Relaxed structures: P63/mmc CuAlO2(10-10) on I41/a SrWO4(001)

2 cells of CuAlO2(10-10) on 2 of SrWO4(001), with [1-210] along [100]; the film is strained by −4.3% and −4.6% in the plane and +2.5% along its normal. The learned potential PET-MAD placed the film on the substrate, for up to three pairs of terminations. DFT then relaxed up to 6 Å on each side of the interface, with the rest of the substrate held and the rest of the film rigid, and the same atoms of each slab alone.

The interface (32 Al, 32 Cu, 120 O, 14 Sr and 14 W atoms), relaxed in r2SCAN+rVV10:
212
Lattice="5.4062 0 0 0 10.8124 0 0 0 56" pbc="T T F"
O 4.549 1.18 7.53
O 0.85 4.234 7.528
O 4.549 6.586 7.53
O 0.85 9.64 7.528
W 5.401 0.002 8.529
Sr 2.697 2.704 8.48
W 5.401 5.408 8.529
Sr 2.697 8.11 8.48
O 1.288 0.875 9.448
O 4.111 4.533 9.446
O 1.288 6.281 9.448
O 4.111 9.939 9.446
O 4.134 1.89 10.435
O 1.267 3.517 10.436
O 4.134 7.296 10.435
O 1.267 8.923 10.436
Sr 2.701 0 11.409
W 5.404 2.703 11.398
Sr 2.701 5.406 11.409
W 5.404 8.109 11.398
O 0.777 1.449 12.396
O 4.627 3.958 12.397
O 0.777 6.856 12.396
O 4.627 9.364 12.397
O 3.48 1.431 13.396
O 1.926 3.975 13.396
O 3.48 6.837 13.396
O 1.926 9.382 13.396
Sr 0 0 14.385
W 2.703 2.703 14.385
Sr 0 5.406 14.385
W 2.703 8.109 14.385
O 1.431 1.926 15.373
O 3.975 3.48 15.373
O 1.431 7.332 15.373
O 3.975 8.886 15.373
O 3.975 0.777 16.357
O 1.431 4.629 16.357
O 3.975 6.183 16.357
O 1.431 10.035 16.357
W 2.703 0 17.345
Sr 0 2.703 17.345
W 2.703 5.406 17.345
Sr 0 8.109 17.345
O 1.926 1.272 18.334
O 3.48 4.134 18.334
O 1.926 6.678 18.334
O 3.48 9.54 18.334
O 4.629 1.272 19.317
O 0.777 4.134 19.317
O 4.629 6.678 19.317
O 0.777 9.54 19.317
W 0 0 20.306
Sr 2.703 2.703 20.306
W 0 5.406 20.306
Sr 2.703 8.109 20.306
O 1.272 0.777 21.294
O 4.134 4.629 21.294
O 1.272 6.183 21.294
O 4.134 10.035 21.294
O 4.175 7.286 22.227
O 1.231 8.933 22.229
O 1.273 3.439 22.349
O 4.133 1.968 22.351
W 0 8.109 23.219
Sr 2.721 0.094 23.257
Sr 2.686 5.313 23.257
W 0.001 2.704 23.364
O 0.861 6.898 24.223
O 4.546 9.321 24.224
O 0.77 1.418 24.332
O 4.639 3.99 24.331
O 3.518 6.71 25.032
O 1.894 9.514 25.04
O 3.558 1.448 25.458
O 1.853 3.962 25.457
W 2.708 8.111 25.837
Sr 5.35 5.532 26.29
Sr 0.059 10.691 26.291
W 2.705 2.705 26.431
O 1.424 7.533 26.896
O 3.996 8.681 26.897
O 1.536 1.839 27.457
O 3.875 3.572 27.457
O 0 6.174 28.829
Cu 0.008 8.11 28.78
O 0.015 10.046 28.828
O 2.723 6.253 28.933
O 2.699 9.971 28.934
Cu 2.711 8.112 28.995
Al 4.059 5.492 29.806
Al 1.362 5.56 29.832
Al 1.361 10.729 29.808
Al 4.06 10.662 29.834
O 2.72 0.923 30.596
O 5.404 0.919 30.59
O 0.017 4.494 30.59
O 2.701 4.486 30.596
Cu 0.008 2.706 30.65
Cu 2.711 2.704 30.66
O 1.354 6.335 31.509
O 4.069 6.316 31.489
Cu 1.359 8.12 31.46
Cu 4.063 8.1 31.46
O 1.354 9.903 31.49
O 4.068 9.884 31.511
Al 0.01 0.02 32.323
Al 2.709 0.018 32.319
Al 0.006 5.389 32.324
Al 2.713 5.391 32.318
Cu 1.36 2.706 33.145
Cu 4.062 2.703 33.145
O 1.36 0.926 33.165
O 4.062 0.923 33.163
O 1.36 4.486 33.163
O 4.061 4.483 33.164
O 0.007 6.324 33.998
O 2.711 6.324 33.996
Cu 0.008 8.111 34.004
Cu 2.711 8.111 34.006
O 0.009 9.898 33.999
O 2.711 9.897 33.997
Al 1.36 0.002 34.846
Al 4.064 0.002 34.846
Al 1.359 5.408 34.845
Al 4.062 5.408 34.845
O 0.009 0.925 35.685
O 2.712 0.925 35.685
Cu 0.008 2.705 35.677
Cu 2.711 2.705 35.677
O 0.006 4.485 35.685
O 2.709 4.485 35.685
O 1.359 6.331 36.52
O 4.062 6.331 36.52
Cu 1.36 8.111 36.524
Cu 4.063 8.111 36.524
O 1.36 9.892 36.521
O 4.064 9.892 36.521
Al 0.009 0.002 37.361
Al 2.712 0.002 37.361
Al 0.007 5.408 37.36
Al 2.71 5.408 37.36
O 1.361 0.925 38.2
O 4.064 0.925 38.2
Cu 1.36 2.705 38.192
Cu 4.063 2.705 38.192
O 1.358 4.485 38.201
O 4.061 4.485 38.201
O 0.007 6.331 39.035
O 2.71 6.331 39.035
Cu 0.008 8.111 39.039
Cu 2.711 8.111 39.039
O 0.009 9.892 39.036
O 2.712 9.892 39.036
Al 1.36 0.002 39.876
Al 4.064 0.002 39.876
Al 1.359 5.408 39.875
Al 4.062 5.408 39.875
O 0.009 0.925 40.715
O 2.712 0.925 40.715
Cu 0.008 2.705 40.707
Cu 2.711 2.705 40.707
O 0.006 4.485 40.716
O 2.709 4.485 40.716
O 1.359 6.331 41.55
O 4.062 6.331 41.55
Cu 1.36 8.111 41.555
Cu 4.063 8.111 41.555
O 1.36 9.892 41.551
O 4.064 9.892 41.551
Al 0.009 0.002 42.391
Al 2.712 0.002 42.391
Al 0.007 5.408 42.391
Al 2.71 5.408 42.391
O 1.361 0.917 43.231
O 4.064 0.917 43.231
Cu 1.36 2.704 43.225
Cu 4.063 2.704 43.225
O 1.358 4.492 43.231
O 4.061 4.492 43.231
O 0.007 6.335 44.069
O 2.71 6.335 44.069
Cu 0.009 8.11 44.081
Cu 2.712 8.11 44.081
O 0.009 9.886 44.069
O 2.712 9.886 44.069
Al 1.358 5.428 44.914
Al 4.061 5.428 44.914
Al 1.36 10.793 44.914
Al 4.063 10.793 44.914
O 0.009 0.922 45.712
O 2.712 0.922 45.712
Cu 0.006 2.703 45.699
Cu 2.709 2.703 45.699
O 0.006 4.484 45.711
O 2.709 4.484 45.711
Cu 1.357 8.108 46.598
Cu 4.061 8.108 46.598
O 1.357 6.313 46.666
O 4.061 6.313 46.666
O 1.36 9.903 46.666
O 4.063 9.903 46.666
Al 0.008 0.166 47.422
Al 2.712 0.166 47.422
Al 0.007 5.237 47.422
Al 2.71 5.237 47.422
O 1.36 0.868 48.325
O 4.063 0.868 48.325
O 1.358 4.532 48.321
O 4.061 4.532 48.321
Cu 1.36 2.7 48.41
Cu 4.063 2.7 48.41

The strained slab of P63/mmc CuAlO2(10-10) alone (32 Al, 32 Cu and 64 O atoms), relaxed in r2SCAN+rVV10:
128
Lattice="5.4062 0 0 0 10.8124 0 0 0 33.6" pbc="T T F"
Cu 0.01 8.113 7.035
Cu 2.713 8.113 7.035
O 0.009 6.279 7.09
O 2.713 6.279 7.09
O 0.01 9.947 7.091
O 2.713 9.947 7.091
Al 1.361 5.583 7.996
Al 4.064 5.583 7.996
Al 1.362 10.645 7.997
Al 4.065 10.645 7.997
O 0.01 0.915 8.75
O 2.713 0.915 8.75
Cu 0.01 2.708 8.834
Cu 2.713 2.708 8.834
O 0.009 4.5 8.751
O 2.712 4.5 8.751
O 1.361 6.332 9.698
O 4.064 6.332 9.698
Cu 1.361 8.114 9.722
Cu 4.064 8.114 9.722
O 1.362 9.897 9.7
O 4.065 9.897 9.7
Al 0.011 0.029 10.501
Al 2.714 0.029 10.501
Al 0.009 5.389 10.5
Al 2.713 5.389 10.5
O 1.362 0.933 11.345
O 4.065 0.933 11.345
Cu 1.362 2.709 11.335
Cu 4.065 2.709 11.335
O 1.361 4.485 11.346
O 4.064 4.485 11.346
O 0.01 6.327 12.182
O 2.713 6.327 12.182
Cu 0.011 8.116 12.194
Cu 2.714 8.116 12.194
O 0.011 9.905 12.184
O 2.714 9.905 12.184
Al 1.363 0.007 13.03
Al 4.066 0.007 13.03
Al 1.361 5.414 13.029
Al 4.064 5.414 13.029
O 0.012 0.93 13.869
O 2.715 0.93 13.869
Cu 0.011 2.71 13.861
Cu 2.714 2.71 13.861
O 0.009 4.491 13.87
O 2.712 4.491 13.87
O 1.361 6.336 14.704
O 4.064 6.336 14.704
Cu 1.362 8.117 14.708
Cu 4.065 8.117 14.708
O 1.363 9.897 14.705
O 4.066 9.897 14.705
Al 0.011 0.007 15.545
Al 2.715 0.007 15.545
Al 0.01 5.414 15.544
Al 2.713 5.414 15.544
O 1.363 0.93 16.384
O 4.066 0.93 16.384
Cu 1.362 2.71 16.376
Cu 4.065 2.71 16.376
O 1.361 4.491 16.385
O 4.064 4.491 16.385
O 0.01 6.336 17.219
O 2.713 6.336 17.219
Cu 0.011 8.117 17.224
Cu 2.714 8.117 17.224
O 0.011 9.897 17.22
O 2.714 9.897 17.22
Al 1.363 0.007 18.061
Al 4.066 0.007 18.061
Al 1.361 5.414 18.059
Al 4.064 5.414 18.059
O 0.012 0.93 18.899
O 2.715 0.93 18.899
Cu 0.011 2.71 18.892
Cu 2.714 2.71 18.892
O 0.009 4.491 18.9
O 2.712 4.491 18.9
O 1.361 6.336 19.734
O 4.064 6.336 19.734
Cu 1.362 8.117 19.739
Cu 4.065 8.117 19.739
O 1.363 9.897 19.736
O 4.066 9.897 19.736
Al 0.011 0.007 20.576
Al 2.715 0.007 20.576
Al 0.01 5.414 20.575
Al 2.713 5.414 20.575
O 1.363 0.922 21.415
O 4.066 0.922 21.415
Cu 1.363 2.71 21.41
Cu 4.066 2.71 21.41
O 1.361 4.497 21.415
O 4.064 4.497 21.415
O 0.009 6.34 22.253
O 2.712 6.34 22.253
Cu 0.011 8.116 22.266
Cu 2.715 8.116 22.266
O 0.011 9.891 22.253
O 2.714 9.891 22.253
Al 1.36 5.433 23.099
Al 4.063 5.433 23.099
Al 1.362 10.798 23.099
Al 4.065 10.798 23.099
O 0.011 0.927 23.897
O 2.714 0.927 23.897
Cu 0.008 2.708 23.883
Cu 2.711 2.708 23.883
O 0.008 4.49 23.895
O 2.711 4.49 23.895
Cu 1.36 8.114 24.782
Cu 4.063 8.114 24.782
O 1.362 9.909 24.85
O 4.065 9.909 24.85
O 1.36 6.319 24.851
O 4.063 6.319 24.851
Al 0.011 0.172 25.606
Al 2.714 0.172 25.606
Al 0.009 5.243 25.606
Al 2.712 5.243 25.606
O 1.362 0.874 26.509
O 4.066 0.874 26.509
O 1.36 4.537 26.506
O 4.063 4.537 26.506
Cu 1.362 2.705 26.594
Cu 4.065 2.705 26.594
